Relaxed structures: Cc Cu2SiSe3(010) on C2221 Y3TaO7(100)

2 cells of Cu2SiSe3(010) on 1 of Y3TaO7(100), with [101] along [001]; the film is strained by −3.1% and −4.6% in the plane and +3.1% along its normal. The learned potential PET-MAD placed the film on the substrate, for up to three pairs of terminations. DFT then relaxed up to 6 Å on each side of the interface, with the rest of the substrate held and the rest of the film rigid, and the same atoms of each slab alone.

The interface (32 Cu, 70 O, 48 Se, 16 Si, 10 Ta and 30 Y atoms), relaxed in r2SCAN+rVV10:
206
Lattice="7.4245 0 0 0 10.4666 0 0 0 57.6" pbc="T T F"
O 3.774 9.032 7.253
Y 2.032 7.79 7.496
Y 5.387 7.5 7.61
O 3.511 6.337 7.748
O 0.135 6.504 7.68
O 4.539 3.683 8.259
O 5.846 8.801 9.127
O 1.843 4.64 9.152
Ta 3.817 4.973 9.197
Y 3.717 10.335 9.173
O 1.893 1.14 9.265
O 5.585 5.987 9.312
O 1.731 8.833 9.268
Ta 0.07 5.366 9.352
O 5.502 1.006 9.553
Y 7.42 10.43 9.677
O 7.055 3.767 10.237
Y 1.805 2.714 10.783
O 0.275 6.437 10.832
O 3.564 6.517 10.831
O 3.789 3.909 10.861
Y 5.551 7.633 11.043
Y 5.457 2.421 11.184
Y 1.97 7.976 11.314
O 0.203 1.313 11.521
O 7.219 9.139 11.534
O 3.978 9.224 11.461
O 3.346 1.372 11.73
Y 3.68 5.197 12.787
Ta 0 0 13.018
Ta 3.712 0 13.003
O 5.568 0.704 13.011
O 5.568 3.781 13.011
O 1.856 3.882 13.011
O 5.568 6.585 13.011
O 1.856 6.686 13.011
O 1.856 9.762 13.011
Y 0 5.233 13.205
O 0.308 1.335 14.383
O 7.117 9.132 14.383
O 3.524 1.288 14.534
O 3.9 9.179 14.534
Y 5.622 2.433 14.745
Y 1.802 8.034 14.745
Y 1.91 2.801 15.001
Y 5.515 7.666 15.001
O 7.236 3.945 15.213
O 0.188 6.521 15.213
O 4.02 3.898 15.364
O 3.405 6.568 15.364
Y 3.712 0 16.541
O 5.568 1.351 16.736
O 1.856 1.453 16.736
O 1.856 4.529 16.736
Ta 0 5.233 16.744
Ta 3.712 5.233 16.729
O 5.568 5.938 16.736
O 5.568 9.014 16.736
O 1.856 9.116 16.736
Y 0 0 16.931
O 7.117 3.898 18.108
O 0.308 6.568 18.108
O 3.9 3.945 18.26
O 3.524 6.521 18.26
Y 1.802 2.801 18.471
Y 5.622 7.666 18.471
Y 5.515 2.433 18.727
Y 1.91 8.034 18.727
O 0.188 1.288 18.938
O 7.236 9.179 18.938
O 3.405 1.335 19.09
O 4.02 9.132 19.09
Y 3.712 5.233 20.267
O 5.603 6.588 20.445
O 1.829 6.668 20.428
Ta 3.698 10.462 20.443
Ta 0.015 0.03 20.459
O 5.574 0.648 20.468
O 5.514 3.771 20.518
O 1.847 9.72 20.468
O 1.91 3.845 20.552
Y 0.033 5.191 20.711
O 0.356 1.374 21.753
O 3.509 1.292 21.947
O 3.922 9.134 21.957
O 7.184 9.217 22.01
Y 1.769 7.962 22.169
Y 5.631 2.381 22.254
Y 5.611 7.638 22.427
O 3.489 6.394 22.512
O 0.17 6.468 22.609
Y 1.926 2.726 22.685
O 7.273 3.862 22.718
O 4.09 3.694 23.264
O 5.653 1.02 23.911
Y 3.73 10.422 23.858
Ta 3.658 5.363 24.028
O 1.818 1.133 24.144
O 5.561 5.894 24.139
Y 0.018 10.354 24.147
O 1.886 4.646 24.242
O 1.95 8.853 24.24
Ta 7.378 5.023 24.284
O 5.399 8.805 24.335
O 0.248 6.625 25.422
O 3.552 6.622 25.526
O 6.904 3.902 25.629
Y 5.681 7.436 25.881
Y 1.824 7.836 26.119
O 7.31 9.056 26.413
Se 5.406 0.717 27.524
Se 1.732 0.746 27.585
Cu 6.991 3.905 27.565
Se 1.566 5.315 27.731
Si 7.283 9.956 27.788
Se 5.393 5.636 28.203
Cu 3.576 10.099 28.518
Si 3.407 4.87 28.852
Cu 1.9 6.711 29.612
Se 0.134 8.481 29.558
Cu 5.394 1.471 29.76
Cu 1.705 1.548 29.852
Se 7.235 2.984 29.913
Se 3.573 2.984 29.989
Se 3.66 8.294 29.981
Cu 5.734 7.127 30.088
Cu 7.17 9.34 31.733
Si 7.375 4.24 31.782
Se 1.589 5.771 31.848
Se 5.41 0.441 31.884
Cu 3.462 4.358 31.884
Se 5.462 5.633 31.948
Si 3.653 9.544 31.877
Se 1.693 0.338 31.95
Se 7.302 2.981 33.81
Se 3.59 8.215 33.81
Cu 5.337 1.631 33.938
Si 1.818 1.682 33.913
Se 3.515 3.106 33.905
Cu 1.625 6.864 33.938
Si 5.53 6.915 33.913
Se 7.228 8.339 33.905
Se 1.696 0.465 35.789
Cu 7.261 4.264 35.815
Se 5.408 5.699 35.789
Cu 3.549 9.497 35.815
Se 5.408 0.464 36.002
Cu 3.552 4.263 35.977
Se 1.696 5.697 36.002
Cu 7.264 9.496 35.977
Cu 1.624 1.628 37.854
Si 5.534 1.684 37.877
Se 7.231 3.108 37.887
Si 1.821 6.917 37.877
Cu 5.336 6.861 37.854
Se 3.519 8.341 37.887
Se 3.588 2.978 37.98
Se 7.301 8.211 37.98
Se 5.446 0.365 39.836
Se 1.734 5.598 39.836
Se 1.659 0.489 39.931
Si 3.674 4.299 39.939
Se 5.372 5.722 39.931
Si 7.386 9.532 39.939
Cu 7.193 4.247 39.965
Cu 3.481 9.481 39.965
Cu 5.405 1.647 41.842
Se 3.552 3.082 41.816
Cu 1.692 6.88 41.842
Se 7.264 8.315 41.816
Cu 1.695 1.647 42.004
Se 7.264 3.081 42.028
Cu 5.408 6.88 42.004
Se 3.552 8.314 42.028
Se 5.375 0.491 43.913
Cu 3.48 4.244 43.88
Si 7.39 4.301 43.904
Se 1.663 5.724 43.913
Si 3.678 9.534 43.904
Cu 7.192 9.478 43.88
Se 1.732 0.361 44.006
Se 5.444 5.594 44.006
Se 7.295 3.002 45.875
Se 3.583 8.235 45.875
Cu 5.326 1.609 45.981
Si 1.8 1.677 45.961
Se 3.505 3.113 45.972
Cu 1.613 6.843 45.981
Si 5.512 6.91 45.961
Se 7.217 8.346 45.972
Se 1.703 0.43 47.804
Se 5.415 5.663 47.804
Se 5.485 0.484 48.045
Cu 7.326 4.204 48.026
Se 1.773 5.717 48.045
Cu 3.614 9.437 48.026
Cu 3.643 4.044 48.215
Cu 7.355 9.277 48.215
Cu 1.611 2.317 49.172
Cu 5.324 7.55 49.172
Si 5.302 2.325 49.323
Si 1.59 7.558 49.323
Se 7.133 3.198 50.2
Se 3.42 8.432 50.2
Se 3.492 3.035 50.375
Se 7.204 8.268 50.375

The strained slab of Cc Cu2SiSe3(010) alone (32 Cu, 48 Se and 16 Si atoms), relaxed in r2SCAN+rVV10:
96
Lattice="7.4245 0 0 0 10.4666 0 0 0 36" pbc="T T F"
Se 1.521 5.688 6.521
Se 1.884 0.462 6.567
Se 5.633 0.557 6.63
Se 5.169 5.849 6.774
Si 3.31 4.97 7.624
Si 0.045 10.229 7.596
Cu 7.085 4.925 7.71
Cu 3.765 10.107 7.68
Cu 1.508 1.574 8.627
Cu 1.835 6.705 8.653
Cu 5.285 1.525 8.783
Se 3.425 3.079 8.859
Cu 5.574 6.872 8.915
Se 0.024 8.361 8.868
Se 7.137 3.069 9.12
Se 3.63 8.282 9.121
Cu 3.491 4.248 10.923
Se 1.674 5.772 10.938
Cu 7.214 9.49 10.935
Se 1.735 0.424 11.023
Se 5.378 0.508 10.958
Si 7.405 4.317 10.971
Se 5.455 5.624 11.026
Si 3.661 9.552 10.972
Se 7.304 2.999 12.913
Se 3.591 8.232 12.913
Cu 5.339 1.648 13.042
Si 1.819 1.7 13.016
Se 3.517 3.123 13.008
Cu 1.626 6.882 13.042
Si 5.532 6.933 13.016
Se 7.229 8.356 13.008
Se 1.698 0.483 14.893
Cu 7.262 4.281 14.919
Se 5.41 5.716 14.893
Cu 3.55 9.514 14.919
Se 5.409 0.482 15.105
Cu 3.553 4.281 15.081
Se 1.697 5.715 15.105
Cu 7.265 9.514 15.081
Cu 1.626 1.645 16.957
Si 5.535 1.702 16.981
Se 7.232 3.125 16.99
Si 1.823 6.935 16.981
Cu 5.338 6.878 16.957
Se 3.52 8.358 16.99
Se 3.59 2.995 17.083
Se 7.302 8.229 17.083
Se 5.447 0.382 18.939
Se 1.735 5.615 18.939
Se 1.661 0.506 19.035
Si 3.675 4.316 19.042
Se 5.373 5.74 19.035
Si 7.388 9.549 19.042
Cu 7.195 4.265 19.068
Cu 3.482 9.498 19.068
Cu 5.406 1.664 20.945
Se 3.554 3.099 20.919
Cu 1.694 6.898 20.945
Se 7.266 8.333 20.919
Cu 1.697 1.664 21.107
Se 7.266 3.098 21.131
Cu 5.409 6.897 21.107
Se 3.553 8.332 21.131
Se 5.376 0.508 23.016
Cu 3.482 4.262 22.983
Si 7.391 4.318 23.007
Se 1.664 5.742 23.016
Cu 7.194 9.495 22.983
Si 3.679 9.552 23.007
Se 1.734 0.379 23.109
Se 5.446 5.612 23.109
Se 7.296 3.019 24.978
Se 3.584 8.253 24.978
Cu 5.327 1.627 25.084
Si 1.801 1.694 25.064
Se 3.506 3.13 25.075
Cu 1.615 6.86 25.084
Si 5.513 6.928 25.064
Se 7.218 8.364 25.075
Se 1.704 0.448 26.908
Se 5.417 5.681 26.908
Se 5.486 0.501 27.148
Cu 7.328 4.221 27.129
Se 1.774 5.735 27.148
Cu 3.615 9.454 27.129
Cu 3.644 4.061 27.318
Cu 7.357 9.295 27.318
Cu 1.613 2.334 28.275
Cu 5.325 7.568 28.275
Si 5.303 2.342 28.426
Si 1.591 7.575 28.426
Se 7.134 3.216 29.303
Se 3.422 8.449 29.303
Se 3.493 3.052 29.479
Se 7.205 8.285 29.479

The interface (32 Cu, 70 O, 48 Se, 16 Si, 10 Ta and 30 Y atoms), relaxed in r2SCAN+rVV10:
206
Lattice="7.4245 0 0 0 10.4666 0 0 0 56" pbc="T T F"
O 0.413 5.611 6.657
Y 1.815 3.129 6.869
O 3.755 4.042 6.946
Y 1.049 7.57 7.256
O 2.961 6.764 7.41
O 7.152 3.184 7.651
O 2.068 1.515 8.165
Ta 7.239 4.912 8.348
O 5.766 9.066 8.271
Ta 3.649 5.288 8.351
O 5.527 5.796 8.431
O 1.768 9.242 8.49
O 1.812 4.465 8.599
Y 3.767 0.017 8.766
Y 7.32 0.109 8.817
O 5.461 1.238 8.753
O 0.408 6.809 9.184
Y 5.638 7.654 9.932
O 3.895 3.985 9.967
O 3.587 6.558 10.042
Y 1.843 2.89 10.234
O 7.234 4.229 10.209
Y 5.589 2.62 10.392
Y 1.926 7.981 10.434
O 0.251 1.337 10.679
O 4.019 9.2 10.691
O 7.191 9.176 10.696
O 3.355 1.291 10.784
Y 3.76 5.263 11.955
Ta 0 0 12.2
Ta 3.712 0 12.184
O 5.568 0.704 12.192
O 5.568 3.781 12.192
O 1.856 3.882 12.192
O 5.568 6.585 12.192
O 1.856 6.686 12.192
O 1.856 9.762 12.192
Y 0 5.233 12.387
O 0.308 1.335 13.564
O 7.117 9.132 13.564
O 3.524 1.288 13.716
O 3.9 9.179 13.716
Y 5.622 2.433 13.927
Y 1.802 8.034 13.927
Y 1.91 2.801 14.183
Y 5.515 7.666 14.183
O 7.236 3.945 14.394
O 0.188 6.521 14.394
O 4.02 3.898 14.545
O 3.405 6.568 14.545
Y 3.712 0 15.723
O 5.568 1.351 15.918
O 1.856 1.453 15.918
O 1.856 4.529 15.918
Ta 0 5.233 15.925
Ta 3.712 5.233 15.91
O 5.568 5.938 15.918
O 5.568 9.014 15.918
O 1.856 9.116 15.918
Y 0 0 16.113
O 7.117 3.898 17.29
O 0.308 6.568 17.29
O 3.9 3.945 17.441
O 3.524 6.521 17.441
Y 1.802 2.801 17.652
Y 5.622 7.666 17.652
Y 5.515 2.433 17.908
Y 1.91 8.034 17.908
O 0.188 1.288 18.12
O 7.236 9.179 18.12
O 3.405 1.335 18.271
O 4.02 9.132 18.271
Y 3.712 5.233 19.448
Ta 0.003 0.002 19.619
Ta 3.714 0.013 19.636
O 5.579 0.708 19.643
O 1.835 6.635 19.586
O 5.585 6.582 19.636
O 5.541 3.748 19.658
O 1.883 3.825 19.679
O 1.85 9.756 19.651
Y 0.015 5.19 19.841
O 0.285 1.283 21.093
O 3.959 9.172 21.138
O 7.101 9.19 21.071
O 3.499 1.284 21.158
Y 1.814 7.967 21.333
Y 5.653 2.443 21.401
Y 5.551 7.662 21.642
Y 1.858 2.798 21.813
O 7.269 3.976 21.765
O 0.159 6.541 21.823
O 3.486 6.512 21.804
O 4.004 3.825 22.006
O 1.828 9.111 23.12
Y 0.137 10.439 23.12
Y 3.587 10.42 23.078
Ta 3.722 5.234 23.178
O 1.872 4.782 23.292
O 5.529 6.002 23.309
O 1.838 1.314 23.391
O 5.559 1.276 23.415
Ta 0.01 5.286 23.408
O 5.499 8.868 23.582
O 6.896 3.77 24.331
O 3.997 3.813 24.761
O 0.106 6.544 24.877
O 3.609 6.248 25.054
Y 5.66 2.423 25.247
Y 5.574 7.475 25.179
Si 3.638 4.882 25.997
Se 2.039 9.775 26.468
Si 0.34 0.829 26.754
Cu 0.399 6.157 26.834
Se 1.73 4.211 26.869
Se 5.885 9.867 26.85
Se 5.604 4.879 27.141
Cu 3.829 0.26 27.581
Se 3.737 7.135 28.374
Cu 2.191 8.868 28.68
Se 0.196 1.838 28.834
Cu 5.889 3.386 28.916
Se 0.224 7.397 28.873
Cu 5.511 8.507 28.907
Se 3.891 2.099 29.013
Cu 1.923 3.43 29.079
Cu 4.087 6.438 30.549
Si 3.772 0.835 30.842
Si 0.078 6.11 30.757
Se 2.074 9.851 30.824
Cu 0.212 0.777 30.915
Se 5.73 4.742 30.874
Se 2.056 4.863 30.934
Se 5.681 9.938 30.884
Se 3.839 2.174 32.767
Se 0.126 7.408 32.767
Se 0.201 2.05 32.863
Si 1.898 3.474 32.87
Cu 5.804 3.525 32.896
Se 3.913 7.283 32.863
Si 5.611 8.707 32.87
Cu 2.091 8.758 32.896
Se 2.02 4.691 34.747
Se 5.733 9.924 34.747
Cu 3.88 0.892 34.773
Cu 0.168 6.126 34.773
Cu 0.165 0.893 34.935
Cu 3.877 6.126 34.935
Se 5.733 4.692 34.959
Se 2.021 9.925 34.959
Se 3.91 2.048 36.845
Cu 2.092 3.528 36.811
Si 5.607 3.472 36.835
Se 0.198 7.281 36.845
Si 1.895 8.705 36.835
Cu 5.804 8.761 36.811
Se 0.128 2.178 36.937
Se 3.84 7.411 36.937
Se 5.695 4.791 38.794
Se 1.982 10.024 38.794
Si 0.042 0.857 38.897
Cu 3.947 0.908 38.922
Se 2.057 4.667 38.889
Cu 0.235 6.142 38.922
Si 3.754 6.09 38.897
Se 5.769 9.9 38.889
Se 0.164 2.074 40.773
Cu 5.736 3.509 40.799
Se 3.876 7.307 40.773
Cu 2.024 8.742 40.799
Se 3.877 2.075 40.985
Cu 2.021 3.509 40.961
Se 0.164 7.308 40.985
Cu 5.733 8.743 40.961
Cu 0.236 0.911 42.838
Cu 3.948 6.145 42.838
Si 3.751 0.855 42.861
Se 5.766 4.665 42.871
Si 0.039 6.088 42.861
Se 2.054 9.898 42.871
Se 1.984 4.795 42.963
Se 5.696 10.028 42.963
Se 3.846 2.154 44.833
Se 0.134 7.387 44.833
Se 0.212 2.043 44.93
Si 1.917 3.479 44.919
Cu 5.815 3.546 44.938
Se 3.924 7.276 44.93
Si 5.629 8.712 44.919
Cu 2.103 8.78 44.938
Se 2.013 4.726 46.762
Se 5.726 9.959 46.762
Cu 3.814 0.952 46.983
Se 5.656 4.672 47.003
Cu 0.102 6.185 46.983
Se 1.944 9.905 47.003
Cu 0.073 1.112 47.173
Cu 3.786 6.345 47.173
Cu 2.105 2.839 48.129
Cu 5.817 8.072 48.129
Si 5.839 2.831 48.28
Si 2.127 8.064 48.28
Se 4.008 1.958 49.158
Se 0.296 7.191 49.158
Se 0.225 2.121 49.333
Se 3.937 7.355 49.333
